Relaxed structures: I222 Ag2BaSnSe4(001) on C2/c BiVO4(010)

1 cell of Ag2BaSnSe4(001) on 2 of BiVO4(010), with [010] along [100]; the film is strained by +1.3% and −3.3% in the plane and +1.2% along its normal. The learned potential PET-MAD placed the film on the substrate, for up to three pairs of terminations. DFT then relaxed up to 6 Å on each side of the interface, with the rest of the substrate held and the rest of the film rigid, and the same atoms of each slab alone.

The interface (12 Ag, 6 Ba, 16 Bi, 64 O, 24 Se, 6 Sn and 16 V atoms), relaxed in r2SCAN+rVV10:
144
Lattice="-5.1087 5.1177 0 -5.112 -5.1177 0 0 0 61.44" pbc="T T F"
O -4.595 -1.139 6.837
O -8.204 1.145 6.832
O -3.094 1.145 6.832
O -4.593 3.979 6.837
Bi -6.381 -2.555 7.808
V -8.945 0.001 7.774
V -3.835 0.001 7.774
Bi -6.38 2.562 7.808
O -5.147 -4.286 8.68
O -7.616 -0.827 8.661
O -2.506 -0.827 8.661
O -5.145 0.831 8.68
O -5.132 -1.796 9.613
O -7.636 1.801 9.62
O -2.525 1.801 9.62
O -5.131 3.321 9.613
V -3.833 -2.56 10.515
Bi -6.386 -0.001 10.517
Bi -1.275 -0.001 10.517
V -3.831 2.557 10.515
O -4.519 -3.791 11.461
O -8.263 -1.323 11.455
O -3.153 -1.323 11.455
O -4.517 1.327 11.461
O -5.676 -1.288 12.563
O -7.1 1.288 12.563
O -1.99 1.288 12.563
O -5.674 3.829 12.563
V -6.389 -2.559 13.485
Bi -8.943 0 13.48
Bi -3.833 0 13.48
V -6.387 2.559 13.485
O -5.112 -3.282 14.401
O -7.666 -1.835 14.401
O -2.555 -1.835 14.401
O -5.11 1.835 14.401
O -5.111 -0.724 15.44
O -7.665 0.723 15.44
O -2.555 0.723 15.44
O -5.109 4.394 15.44
Bi -3.834 -2.559 16.361
V -6.388 0 16.356
V -1.278 0 16.356
Bi -3.832 2.559 16.361
O -5.676 -3.847 17.277
O -7.101 -1.271 17.277
O -1.991 -1.271 17.277
O -5.675 1.271 17.277
O -4.546 -1.271 18.345
O -8.23 1.271 18.345
O -3.12 1.271 18.345
O -4.544 3.847 18.345
Bi -6.389 -2.559 19.262
V -8.943 0 19.267
V -3.833 0 19.267
Bi -6.387 2.559 19.262
O -5.112 -4.394 20.183
O -7.666 -0.724 20.183
O -2.556 -0.723 20.183
O -5.11 0.723 20.183
O -5.111 -1.835 21.222
O -7.665 1.835 21.222
O -2.555 1.835 21.222
O -5.109 3.282 21.222
V -3.834 -2.559 22.138
Bi -6.388 0 22.143
Bi -1.278 0 22.143
V -3.832 2.559 22.138
O -4.547 -3.829 23.06
O -8.231 -1.288 23.06
O -3.12 -1.288 23.06
O -4.545 1.288 23.06
O -1.994 1.304 24.143
O -7.071 1.352 24.144
O -5.651 3.849 24.141
O -5.718 -1.304 24.153
V -6.395 -2.571 25.067
Bi -8.935 -0.004 25.06
Bi -3.858 0.003 25.104
V -6.356 2.585 25.072
O -5.086 -3.278 25.95
O -7.665 -1.807 26.01
O -2.518 -1.787 26.007
O -5.082 1.816 25.955
O -2.574 0.8 26.932
O -5.017 4.307 26.906
O -5.049 -0.683 27.09
O -7.653 0.823 27.088
V -1.258 -0.085 27.776
Bi -3.679 2.543 27.836
Bi -3.804 -2.589 27.864
V -6.392 -0.013 28.011
O -5.675 -4.044 28.71
O -7.161 -1.313 28.769
O -1.967 -1.277 28.757
O -5.789 1.005 29.189
Se -3.701 -3.318 30.797
Se -3.054 1.641 30.763
Ag -3.154 -0.864 30.925
Sn -5.947 -3.512 31.954
Ba -5.936 1.316 32.003
Se -0.781 -0.599 33.241
Se -5.952 -1.571 33.584
Ag -3.33 -1.068 33.806
Ag -8.562 -1.062 34.644
Se -8.031 1.494 34.795
Se -3.883 1.487 34.791
Ba -5.96 -3.681 36.233
Sn -5.957 1.437 36.228
Ag -8.512 -1.123 37.73
Se -5.971 -0.634 37.688
Se -5.94 3.508 37.689
Ag -3.402 -1.118 38.949
Se -3.884 -3.661 38.998
Se -2.922 1.423 39
Sn -5.959 -3.681 40.455
Ba -5.958 1.436 40.46
Se -5.942 -1.61 41.916
Se -0.86 -0.634 41.915
Ag -3.401 -1.123 41.957
Ag -8.512 -1.118 43.176
Se -8.032 1.423 43.227
Se -3.883 1.457 43.225
Ba -5.96 -3.681 44.687
Sn -5.957 1.437 44.682
Se -5.971 -0.634 46.142
Se -5.94 3.508 46.143
Ag -8.512 -1.123 46.184
Ag -3.402 -1.118 47.403
Se -3.884 -3.661 47.452
Se -2.922 1.423 47.454
Sn -5.959 -3.681 48.909
Ba -5.958 1.436 48.914
Se -5.964 -1.596 50.343
Se -0.837 -0.647 50.344
Ag -3.399 -1.126 50.47
Ag -8.511 -1.119 51.483
Se -3.915 1.411 51.718
Se -7.999 1.465 51.724
Ba -5.961 -3.677 52.979
Sn -5.957 1.44 53.276
Ag -8.511 -1.119 54.433
Se -6.055 -0.718 54.611
Se -5.852 3.593 54.618

The strained slab of I222 Ag2BaSnSe4(001) alone (12 Ag, 6 Ba, 24 Se and 6 Sn atoms), relaxed in r2SCAN+rVV10:
48
Lattice="-5.1087 5.1177 0 -5.112 -5.1177 0 0 0 38.4" pbc="T T F"
Se -3.794 -3.546 7.161
Se -3 1.364 7.158
Ag -3.397 -1.091 7.374
Sn -5.954 -3.65 8.486
Ba -5.951 1.464 8.78
Se -5.981 -1.604 10.03
Se -0.819 -0.583 10.024
Ag -3.4 -1.094 10.311
Ag -8.518 -1.09 11.27
Se -8.033 1.475 11.436
Se -3.868 1.457 11.435
Ba -5.953 -3.654 12.866
Sn -5.95 1.464 12.861
Se -5.964 -0.607 14.321
Se -5.934 3.535 14.322
Ag -8.505 -1.096 14.364
Se -3.877 -3.634 15.632
Ag -3.395 -1.091 15.582
Se -2.915 1.45 15.633
Sn -5.952 -3.654 17.088
Ba -5.951 1.463 17.093
Se -5.935 -1.583 18.549
Se -0.853 -0.607 18.548
Ag -3.394 -1.096 18.59
Ag -8.505 -1.091 19.809
Se -8.025 1.45 19.86
Se -3.876 1.484 19.858
Ba -5.953 -3.654 21.32
Sn -5.95 1.464 21.315
Ag -8.505 -1.096 22.817
Se -5.964 -0.607 22.775
Se -5.934 3.535 22.776
Ag -3.395 -1.091 24.036
Se -3.877 -3.634 24.085
Se -2.915 1.45 24.087
Sn -5.952 -3.654 25.542
Ba -5.951 1.463 25.547
Se -5.957 -1.569 26.976
Se -0.83 -0.62 26.977
Ag -3.393 -1.099 27.103
Ag -8.504 -1.092 28.116
Se -3.908 1.438 28.352
Se -7.992 1.492 28.357
Ba -5.954 -3.65 29.612
Sn -5.95 1.467 29.909
Ag -8.504 -1.092 31.066
Se -6.048 -0.691 31.244
Se -5.845 3.62 31.251

The interface (12 Ag, 6 Ba, 16 Bi, 64 O, 24 Se, 6 Sn and 16 V atoms), relaxed in r2SCAN+rVV10:
144
Lattice="-5.1087 5.1177 0 -5.112 -5.1177 0 0 0 61.44" pbc="T T F"
O -4.989 -1.79 6.818
O -7.814 1.825 6.789
O -2.704 1.825 6.789
O -4.987 3.327 6.818
V -3.837 -2.558 7.744
V -3.836 2.559 7.744
Bi -6.379 -0.02 7.775
Bi -1.269 -0.02 7.775
O -4.661 -3.889 8.63
O -8.112 -1.245 8.641
O -3.001 -1.245 8.641
O -4.659 1.229 8.63
O -5.63 -1.258 9.587
O -7.146 1.259 9.586
O -2.035 1.259 9.586
O -5.629 3.86 9.587
V -6.392 -2.56 10.486
Bi -8.941 0.001 10.49
Bi -3.83 0.001 10.49
V -6.391 2.558 10.486
O -5.154 -3.247 11.426
O -7.625 -1.872 11.431
O -2.515 -1.872 11.431
O -5.153 1.871 11.426
O -5.111 -0.724 12.518
O -7.665 0.723 12.518
O -2.555 0.723 12.518
O -5.109 4.394 12.518
Bi -3.834 -2.559 13.439
V -6.388 0 13.434
V -1.278 0 13.434
Bi -3.832 2.559 13.439
O -5.676 -3.847 14.356
O -7.101 -1.271 14.356
O -1.991 -1.271 14.356
O -5.675 1.271 14.356
O -4.546 -1.271 15.424
O -8.23 1.271 15.424
O -3.12 1.271 15.424
O -4.544 3.847 15.424
Bi -6.389 -2.559 16.34
V -8.943 0 16.345
V -3.833 0 16.345
Bi -6.387 2.559 16.34
O -5.112 -4.394 17.262
O -7.666 -0.724 17.262
O -2.556 -0.723 17.262
O -5.11 0.723 17.262
O -5.111 -1.835 18.3
O -7.665 1.835 18.3
O -2.555 1.835 18.3
O -5.109 3.282 18.3
V -3.834 -2.559 19.216
Bi -6.388 0 19.221
Bi -1.278 0 19.221
V -3.832 2.559 19.216
O -4.547 -3.829 20.138
O -8.231 -1.288 20.138
O -3.12 -1.288 20.138
O -4.545 1.288 20.138
O -5.676 -1.288 21.206
O -7.1 1.288 21.206
O -1.99 1.288 21.206
O -5.674 3.829 21.206
V -6.389 -2.559 22.128
Bi -8.943 0 22.123
Bi -3.833 0 22.123
V -6.387 2.559 22.128
O -5.112 -3.282 23.044
O -7.666 -1.835 23.044
O -2.555 -1.835 23.044
O -5.11 1.835 23.044
O -5.147 -0.686 24.082
O -7.716 0.748 24.133
O -2.528 0.676 24.127
O -5.142 4.384 24.073
Bi -3.812 -2.577 24.983
V -6.384 0.036 25.007
V -1.256 -0.021 25.026
Bi -3.814 2.552 25.095
O -5.654 -3.844 25.898
O -5.659 1.309 25.898
O -2.042 -1.303 25.957
O -7.073 -1.234 25.955
O -4.632 3.91 26.834
O -8.182 1.456 26.998
O -3.127 1.472 27.096
O -4.649 -1.061 27.287
V -8.856 -0.014 27.784
Bi -6.467 2.718 27.795
Bi -6.327 -2.515 27.869
V -3.718 0.14 28.116
O -7.622 -0.854 28.631
O -2.325 -0.638 28.698
O -4.808 -4.59 28.887
O -4.552 0.815 29.401
Se -6.552 -2.905 30.82
Se -7.308 2.058 30.78
Ag -7.052 -0.444 30.978
Sn -4.361 -3.234 32.05
Ba -4.349 1.555 32.031
Se -9.552 -0.333 33.296
Se -4.377 -1.299 33.689
Ag -7.004 -0.794 33.843
Ag -1.76 -0.796 34.711
Se -6.424 1.756 34.835
Se -2.282 1.764 34.846
Ba -4.358 -3.424 36.286
Sn -4.355 1.693 36.282
Se -4.34 -0.377 37.743
Se -4.367 3.764 37.741
Ag -1.799 -0.864 37.784
Ag -6.91 -0.87 39.002
Se -6.432 -3.41 39.053
Se -7.391 1.674 39.052
Sn -4.357 -3.424 40.509
Ba -4.356 1.694 40.513
Se -4.369 -1.353 41.968
Ag -6.91 -0.864 42.011
Se -9.45 -0.377 41.97
Ag -1.8 -0.87 43.229
Se -6.43 1.707 43.28
Se -2.281 1.674 43.279
Ba -4.358 -3.424 44.74
Sn -4.355 1.693 44.736
Ag -1.799 -0.864 46.238
Se -4.34 -0.377 46.197
Se -4.367 3.764 46.195
Se -6.432 -3.41 47.507
Ag -6.91 -0.87 47.456
Se -7.391 1.674 47.506
Sn -4.357 -3.424 48.963
Ba -4.356 1.694 48.967
Se -4.345 -1.34 50.398
Se -9.472 -0.392 50.396
Ag -6.908 -0.861 50.523
Ag -1.799 -0.868 51.537
Se -6.397 1.665 51.777
Se -2.313 1.719 51.772
Ba -4.359 -3.428 53.032
Sn -4.355 1.69 53.329
Ag -1.799 -0.869 54.486
Se -4.251 -0.463 54.672
Se -4.452 3.848 54.664
